Relaxed structures from a DFT study of these cases:
- H2O adsorbed on a full inhibitor layer of methanesulfonic acid (bound by MeSO3H → CH3SO3* + ½ H2; 6.1 per nm²) on bare W(110)
- the reaction CH3O3S* + H2O → MeSO3H + OH* at a full inhibitor layer of methanesulfonic acid (bound by MeSO3H → CH3SO3* + ½ H2; 6.1 per nm²) on bare W(110)

They can include metastable forms and reference structures, such as a clean host or a free molecule. Learned potentials proposed many of the starting structures, and made any amorphous part.

A slab (C9H29O28S9W84), relaxed in r2SCAN+rVV10 with the first 42 atoms held:
159
Lattice="12.9382 0 0 -5.9863 11.47 0 0 0 27.5" pbc="T T F"
W 3.862 0.273 6
W 11.586 0.819 6
W 6.373 1.365 6
W 1.159 1.912 6
W 8.883 2.458 6
W 3.669 3.004 6
W -1.545 3.55 6
W 6.179 4.096 6
W 0.965 4.643 6
W 8.69 5.189 6
W 3.476 5.735 6
W -1.738 6.281 6
W 5.986 6.827 6
W 0.772 7.374 6
W 8.497 7.92 6
W 3.283 8.466 6
W -1.931 9.012 6
W 5.793 9.558 6
W 0.579 10.104 6
W -4.635 10.651 6
W 3.09 11.197 6
W 0 0 8.235
W 7.724 0.546 8.235
W 2.51 1.092 8.235
W 10.235 1.639 8.235
W 5.021 2.185 8.235
W -0.193 2.731 8.235
W 7.531 3.277 8.235
W 2.317 3.823 8.235
W 10.042 4.37 8.235
W 4.828 4.916 8.235
W -0.386 5.462 8.235
W 7.338 6.008 8.235
W 2.124 6.554 8.235
W -3.09 7.101 8.235
W 4.635 7.647 8.235
W -0.579 8.193 8.235
W 7.145 8.739 8.235
W 1.931 9.285 8.235
W -3.283 9.832 8.235
W 4.441 10.378 8.235
W -0.772 10.924 8.235
W 3.665 2.995 10.439
W 3.864 0.272 10.457
W 11.584 0.815 10.467
W 6.375 1.366 10.469
W 1.157 1.913 10.455
W 8.881 2.466 10.466
W -1.549 3.559 10.477
W 6.188 4.091 10.456
W 0.957 4.65 10.469
W 8.702 5.192 10.478
W 3.469 5.737 10.451
W -1.738 6.289 10.493
W 5.989 6.828 10.459
W 0.764 7.383 10.491
W 8.505 7.918 10.475
W 3.275 8.47 10.467
W -1.922 9.006 10.478
W 5.788 9.557 10.453
W 0.576 10.091 10.482
W -4.631 10.654 10.452
W 3.092 11.19 10.463
W 7.71 0.586 12.633
W 10.255 1.595 12.633
W 5.039 2.19 12.64
W -0.178 2.736 12.638
W 2.301 3.813 12.627
W 4.804 4.866 12.596
W 7.306 6.021 12.635
W 2.156 6.582 12.643
W 4.665 7.629 12.636
W 7.148 8.752 12.632
W -3.278 9.879 12.633
W 6.939 11.464 12.637
W 2.514 1.106 12.673
W 7.557 3.312 12.68
W 10.061 4.377 12.717
W -0.359 5.442 12.69
W -3.135 7.119 12.696
W 1.928 9.29 12.712
W 4.434 10.33 12.683
W -0.798 10.897 12.652
W -0.589 8.191 12.794
O 7.405 0.781 14.719
O 10.562 1.37 14.716
O 12.712 0.131 14.797
O 2.56 1.176 14.807
O 5.28 2.048 14.789
O -0.264 2.559 14.845
O 2.138 3.936 14.755
O 4.814 4.916 14.76
O 6.96 6.099 14.835
O 2.19 6.369 14.839
O 4.859 7.368 14.807
O 7.336 8.778 14.793
O 2.03 9.51 14.834
O -3.416 9.878 14.804
O 4.371 10.092 14.816
O -0.713 11.087 14.795
O 7.665 3.522 14.867
O 10.003 4.168 14.88
O 0.031 5.253 14.857
O -3.513 7.445 14.915
O -0.65 8.152 14.893
S 6.012 0.824 15.218
S 11.949 1.332 15.235
S 5.534 6.119 15.206
H 2.92 1.907 15.346
S 1.455 5.157 15.256
S -4.197 8.714 15.262
H 2.233 0.523 15.461
S 8.869 3.687 15.728
S 3.169 9.946 15.699
H 8.452 5.927 16.397
H 3.24 7.704 16.395
S -0.57 8.21 16.397
H -1.139 5.9 16.496
O 2.922 11.09 16.525
O 9.135 2.556 16.566
H -2.52 6.95 16.81
C 3.506 8.649 16.846
C 8.613 4.983 16.898
O 0.783 8.023 16.872
O -1.251 9.37 16.931
C 6.124 0.861 16.952
C 11.795 1.246 16.964
C 1.524 5.007 16.992
C 5.448 6.017 16.958
C -1.468 6.803 17
C -4.303 8.842 17.003
H 4.566 8.723 17.081
H 10.989 0.537 17.153
H 7.022 1.432 17.185
H 2.533 4.674 17.235
H 5.741 5.005 17.224
H 4.414 6.186 17.247
H -4.9 9.729 17.206
O 1.845 0.387 17.272
H 5.208 1.332 17.309
H 11.497 2.232 17.311
O 3.33 2.315 17.26
H 0.843 4.21 17.289
H 0.233 11.298 17.282
H -0.182 0.944 17.371
H 1.267 5.974 17.421
H 6.098 6.763 17.408
H 8.171 7.935 17.388
H -3.291 8.99 17.38
H 7.78 4.688 17.53
H 9.523 4.991 17.495
H 2.883 8.852 17.711
S 2.39 1.511 18.057
H -1.264 6.767 18.07
O 1.366 2.3 18.719
H 4.046 0.036 18.882
C 3.348 0.736 19.34
H 3.874 1.506 19.901
H 2.658 0.204 19.992

A slab (C9H29O28S9W84), relaxed in r2SCAN+rVV10 with the first 42 atoms held:
159
Lattice="12.9382 0 0 -5.9863 11.47 0 0 0 27.5" pbc="T T F"
W 3.862 0.273 6
W 11.586 0.819 6
W 6.373 1.365 6
W 1.159 1.912 6
W 8.883 2.458 6
W 3.669 3.004 6
W -1.545 3.55 6
W 6.179 4.096 6
W 0.965 4.643 6
W 8.69 5.189 6
W 3.476 5.735 6
W -1.738 6.281 6
W 5.986 6.827 6
W 0.772 7.374 6
W 8.497 7.92 6
W 3.283 8.466 6
W -1.931 9.012 6
W 5.793 9.558 6
W 0.579 10.104 6
W -4.635 10.651 6
W 3.09 11.197 6
W 0 0 8.235
W 7.724 0.546 8.235
W 2.51 1.092 8.235
W 10.235 1.639 8.235
W 5.021 2.185 8.235
W -0.193 2.731 8.235
W 7.531 3.277 8.235
W 2.317 3.823 8.235
W 10.042 4.37 8.235
W 4.828 4.916 8.235
W -0.386 5.462 8.235
W 7.338 6.008 8.235
W 2.124 6.554 8.235
W -3.09 7.101 8.235
W 4.635 7.647 8.235
W -0.579 8.193 8.235
W 7.145 8.739 8.235
W 1.931 9.285 8.235
W -3.283 9.832 8.235
W 4.441 10.378 8.235
W -0.772 10.924 8.235
W 3.861 0.28 10.478
W 11.592 0.814 10.469
W 6.372 1.365 10.467
W 1.166 1.909 10.477
W 8.879 2.465 10.46
W 3.658 2.99 10.453
W -1.549 3.555 10.468
W 6.183 4.089 10.459
W 0.956 4.643 10.469
W 8.698 5.191 10.468
W 3.468 5.734 10.451
W -1.744 6.283 10.471
W 5.986 6.828 10.461
W 0.766 7.381 10.472
W 8.502 7.92 10.474
W 3.281 8.47 10.463
W -1.929 9.017 10.471
W 5.792 9.558 10.46
W 0.579 10.099 10.472
W -4.622 10.663 10.469
W 3.099 11.186 10.456
W 7.726 0.568 12.618
W 10.253 1.586 12.616
W -0.2 2.743 12.649
W 2.27 3.835 12.648
W 4.792 4.862 12.598
W 7.306 6.014 12.629
W 2.136 6.597 12.625
W 4.668 7.627 12.64
W 7.164 8.745 12.642
W 5.053 2.176 12.651
W 7.563 3.309 12.676
W 10.055 4.371 12.703
W -0.392 5.448 12.667
W -3.127 7.104 12.676
W -0.586 8.196 12.697
W 1.934 9.295 12.689
W -3.257 9.891 12.65
W 4.435 10.32 12.689
W -0.778 10.901 12.666
W 6.95 11.467 12.651
W 2.519 1.133 12.792
O 7.511 0.742 14.708
O 10.505 1.315 14.7
O 12.69 0.138 14.814
O 5.413 2.035 14.76
O -0.38 2.574 14.815
O 2.024 4.055 14.764
O 10.056 4.128 14.822
O 4.807 4.906 14.756
O -0.101 5.35 14.832
O 6.965 6.072 14.805
O 2.066 6.478 14.823
O 4.872 7.352 14.822
O -0.54 8.223 14.848
O 7.41 8.705 14.798
O -3.347 9.796 14.846
O 4.318 10.036 14.845
O 2.574 1.315 14.88
O 7.714 3.523 14.892
O -3.42 7.363 14.869
O 1.978 9.429 14.873
O -0.626 11.076 14.856
S 6.124 0.821 15.224
S 11.893 1.324 15.229
S 1.32 5.266 15.24
S 5.546 6.096 15.201
S -4.12 8.612 15.26
H 0.246 8.587 15.295
H -1.033 7.688 15.515
S 8.935 3.713 15.723
S 3.132 9.865 15.735
S 2.618 1.727 16.343
H 8.433 5.939 16.272
H 3.255 7.604 16.367
O 9.204 2.609 16.599
O 3.678 2.662 16.645
O 2.884 10.993 16.583
H -2.195 11.147 16.7
O 1.32 2.134 16.835
C 8.779 5.079 16.822
C 3.44 8.547 16.862
C 6.27 0.913 16.962
C 11.685 1.2 16.965
C 1.353 5.206 16.982
C 5.522 5.97 16.952
C -4.253 8.613 17.008
H 10.774 0.617 17.098
H -3.919 11.089 17.105
C 2.972 0.212 17.168
H 7.206 1.439 17.151
H 5.902 4.978 17.187
H 9.787 5.263 17.195
O -1.495 7.199 17.189
H 4.475 8.648 17.183
H 5.402 1.458 17.326
H 0.596 4.488 17.29
H 2.336 4.831 17.265
H 4.489 6.052 17.279
H 1.147 6.218 17.334
H 8.423 7.607 17.32
H 7.89 9.314 17.256
H 0.336 11.364 17.344
H -0.361 0.746 17.378
H 11.547 2.203 17.354
H 6.134 6.756 17.386
H -3.297 8.897 17.45
H 8.114 4.787 17.631
O 0.574 8.394 17.625
H 2.741 8.704 17.678
S -0.782 8.115 18.099
H 3.198 0.444 18.207
O -1.547 9.31 18.43
H -0.059 6.293 19.438
C -0.605 7.216 19.625
H -1.599 6.993 20.008
H -0.063 7.845 20.329

A slab (C9H27O27S9W84), relaxed in r2SCAN+rVV10 with the first 42 atoms held:
156
Lattice="12.9382 0 0 -5.9863 11.47 0 0 0 27.5" pbc="T T F"
W 3.862 0.273 6
W 11.586 0.819 6
W 6.373 1.365 6
W 1.159 1.912 6
W 8.883 2.458 6
W 3.669 3.004 6
W -1.545 3.55 6
W 6.179 4.096 6
W 0.965 4.643 6
W 8.69 5.189 6
W 3.476 5.735 6
W -1.738 6.281 6
W 5.986 6.827 6
W 0.772 7.374 6
W 8.497 7.92 6
W 3.283 8.466 6
W -1.931 9.012 6
W 5.793 9.558 6
W 0.579 10.104 6
W -4.635 10.651 6
W 3.09 11.197 6
W 0 0 8.235
W 7.724 0.546 8.235
W 2.51 1.092 8.235
W 10.235 1.639 8.235
W 5.021 2.185 8.235
W -0.193 2.731 8.235
W 7.531 3.277 8.235
W 2.317 3.823 8.235
W 10.042 4.37 8.235
W 4.828 4.916 8.235
W -0.386 5.462 8.235
W 7.338 6.008 8.235
W 2.124 6.554 8.235
W -3.09 7.101 8.235
W 4.635 7.647 8.235
W -0.579 8.193 8.235
W 7.145 8.739 8.235
W 1.931 9.285 8.235
W -3.283 9.832 8.235
W 4.441 10.378 8.235
W -0.772 10.924 8.235
W 3.661 2.988 10.444
W 3.468 5.735 10.446
W 3.859 0.275 10.476
W 11.59 0.817 10.466
W 6.372 1.362 10.465
W 1.165 1.909 10.471
W 8.88 2.465 10.458
W -1.549 3.559 10.472
W 6.186 4.088 10.452
W 0.954 4.647 10.467
W 8.7 5.192 10.473
W -1.74 6.289 10.486
W 5.989 6.827 10.458
W 0.762 7.385 10.486
W 8.505 7.921 10.473
W 3.277 8.469 10.463
W -1.924 9.013 10.485
W 5.791 9.559 10.454
W 0.575 10.091 10.479
W -4.623 10.662 10.465
W 3.096 11.186 10.456
W 12.934 0.006 12.645
W 7.723 0.569 12.612
W 10.252 1.595 12.615
W 5.051 2.176 12.639
W -0.197 2.745 12.644
W 2.286 3.822 12.624
W 4.801 4.862 12.586
W 7.302 6.014 12.629
W 2.151 6.59 12.626
W 4.667 7.626 12.632
W 7.149 8.752 12.624
W 7.563 3.307 12.667
W 10.054 4.377 12.709
W -0.373 5.447 12.68
W -3.137 7.115 12.679
W 1.934 9.287 12.707
W -3.272 9.893 12.653
W 4.44 10.323 12.677
W -0.788 10.891 12.67
W 2.517 1.129 12.779
W -0.589 8.195 12.779
O 7.495 0.748 14.698
O 10.512 1.333 14.695
O 2.113 4.001 14.728
O 4.8 4.9 14.74
O 12.698 0.153 14.81
O 5.398 2.045 14.751
O -0.374 2.588 14.812
O 6.953 6.071 14.832
O 2.167 6.427 14.811
O 4.859 7.35 14.806
O 7.323 8.738 14.787
O 2.038 9.483 14.836
O -3.423 9.818 14.845
O 4.376 10.074 14.826
O -0.646 11.09 14.828
O 2.582 1.301 14.885
O 7.681 3.496 14.867
O 10.007 4.173 14.882
O 0.008 5.296 14.851
O -3.526 7.38 14.882
O -0.638 8.128 14.904
S 6.106 0.827 15.206
S 11.899 1.337 15.223
S 1.436 5.213 15.234
S 5.525 6.094 15.196
S -4.21 8.643 15.244
S 8.88 3.676 15.725
S 3.176 9.909 15.703
S 2.608 1.722 16.338
H 8.412 5.895 16.386
H 3.241 7.661 16.385
S -0.577 8.17 16.401
O 9.162 2.553 16.572
H -1.002 5.829 16.634
H -2.466 6.794 16.623
O 2.923 11.037 16.553
O 3.677 2.642 16.662
H -2.241 11.135 16.738
O 1.309 2.146 16.816
C 3.512 8.602 16.841
C 6.25 0.898 16.946
C 8.592 4.961 16.898
C 5.433 5.965 16.948
O 0.772 8.043 16.905
O -1.311 9.294 16.946
C 11.684 1.212 16.958
C 1.546 5.097 16.973
C -1.453 6.745 16.993
C -4.352 8.643 16.999
H 10.773 0.629 17.087
H 7.195 1.403 17.145
H 4.574 8.667 17.071
H -3.972 11.11 17.113
C 2.927 0.218 17.186
H 2.548 4.722 17.179
H 5.701 4.939 17.19
H 4.402 6.148 17.236
H 5.389 1.45 17.315
H 11.543 2.216 17.347
H 0.839 4.333 17.288
H 8.236 7.66 17.303
H 7.847 9.398 17.258
H 0.293 11.339 17.302
H -0.363 0.762 17.377
H 1.344 6.085 17.382
H 6.095 6.689 17.415
H -3.371 8.865 17.417
H 7.756 4.65 17.518
H 9.495 4.994 17.502
H 2.895 8.804 17.71
H -1.419 6.816 18.08
H 3.131 0.472 18.226

A slab (C8H25O25S8W84), relaxed in r2SCAN+rVV10 with the first 42 atoms held:
150
Lattice="12.9382 0 0 -5.9863 11.47 0 0 0 27.5" pbc="T T F"
W 3.862 0.273 6
W 11.586 0.819 6
W 6.373 1.365 6
W 1.159 1.912 6
W 8.883 2.458 6
W 3.669 3.004 6
W -1.545 3.55 6
W 6.179 4.096 6
W 0.965 4.643 6
W 8.69 5.189 6
W 3.476 5.735 6
W -1.738 6.281 6
W 5.986 6.827 6
W 0.772 7.374 6
W 8.497 7.92 6
W 3.283 8.466 6
W -1.931 9.012 6
W 5.793 9.558 6
W 0.579 10.104 6
W -4.635 10.651 6
W 3.09 11.197 6
W 0 0 8.235
W 7.724 0.546 8.235
W 2.51 1.092 8.235
W 10.235 1.639 8.235
W 5.021 2.185 8.235
W -0.193 2.731 8.235
W 7.531 3.277 8.235
W 2.317 3.823 8.235
W 10.042 4.37 8.235
W 4.828 4.916 8.235
W -0.386 5.462 8.235
W 7.338 6.008 8.235
W 2.124 6.554 8.235
W -3.09 7.101 8.235
W 4.635 7.647 8.235
W -0.579 8.193 8.235
W 7.145 8.739 8.235
W 1.931 9.285 8.235
W -3.283 9.832 8.235
W 4.441 10.378 8.235
W -0.772 10.924 8.235
W 3.66 2.989 10.449
W 6.18 4.084 10.447
W 3.856 0.275 10.484
W 11.592 0.815 10.473
W 6.364 1.352 10.452
W 1.163 1.912 10.476
W 8.875 2.455 10.454
W -1.545 3.564 10.469
W 0.955 4.648 10.472
W 8.705 5.196 10.473
W 3.47 5.733 10.452
W -1.73 6.299 10.475
W 5.989 6.83 10.46
W 0.766 7.384 10.496
W 8.508 7.932 10.468
W 3.281 8.465 10.467
W -1.923 9.018 10.492
W 5.792 9.562 10.461
W 0.574 10.088 10.483
W -4.625 10.668 10.474
W 3.096 11.179 10.454
W 7.732 0.564 12.604
W 10.251 1.578 12.606
W 5.072 2.19 12.626
W -0.218 2.756 12.649
W 7.573 3.263 12.614
W 2.285 3.821 12.626
W 4.813 4.862 12.596
W 7.296 6.037 12.594
W 2.169 6.594 12.632
W 4.677 7.614 12.644
W 7.159 8.76 12.631
W -0.012 0.027 12.671
W 10.037 4.408 12.651
W -0.402 5.439 12.694
W -3.131 7.117 12.68
W 1.932 9.288 12.719
W -3.265 9.893 12.669
W 4.439 10.318 12.682
W -0.783 10.905 12.683
W 2.506 1.126 12.786
W -0.586 8.204 12.783
O 8.773 3.83 14.283
O 7.557 0.826 14.716
O 10.42 1.45 14.726
O 2.126 3.996 14.733
O 5.5 2.143 14.768
O -0.433 2.66 14.826
H 8.443 4.599 14.77
O 4.851 4.877 14.78
O 2.198 6.424 14.815
O 4.979 7.318 14.845
O 7.341 8.697 14.8
O 4.369 10.088 14.842
O 12.603 0.224 14.874
O 2.591 1.275 14.886
O 0.034 5.313 14.87
O 7.052 5.967 14.85
O -3.504 7.337 14.852
O -0.642 8.102 14.909
O 2.025 9.506 14.857
O -3.41 9.775 14.869
O -0.608 11.171 14.851
S 6.164 0.896 15.217
S 11.815 1.425 15.242
S 1.463 5.215 15.241
S 5.617 6.048 15.224
S -4.191 8.59 15.249
S 3.174 9.908 15.719
S 2.595 1.674 16.343
H 3.304 7.639 16.343
S -0.6 8.124 16.405
H -2.428 6.596 16.492
O 2.93 11.025 16.592
O 3.679 2.568 16.688
O 1.297 2.124 16.801
H -0.894 5.786 16.792
C 3.514 8.58 16.832
H -2.274 11.086 16.766
O 0.745 7.997 16.921
O -1.339 9.246 16.949
C 6.285 0.946 16.96
C 11.549 1.39 16.975
C 1.599 5.088 16.98
C 5.606 5.953 16.98
C -1.47 6.679 16.991
C -4.322 8.505 17.002
H 10.756 0.658 17.124
H 4.562 8.68 17.106
H -4.024 11.048 17.061
C 2.87 0.157 17.183
H 7.173 1.531 17.193
H 2.611 4.728 17.164
H 6.086 5.014 17.248
H 8.335 7.481 17.239
H 5.375 1.414 17.328
H 11.201 2.384 17.251
H 0.912 4.307 17.297
H 4.572 5.956 17.314
H 7.839 9.201 17.309
H 0.42 11.389 17.298
H 1.388 6.068 17.402
H 6.143 6.808 17.384
H -3.35 8.76 17.425
H -0.458 1.154 17.474
H 2.855 8.733 17.679
H -1.587 6.837 18.063
H 3.027 0.401 18.234
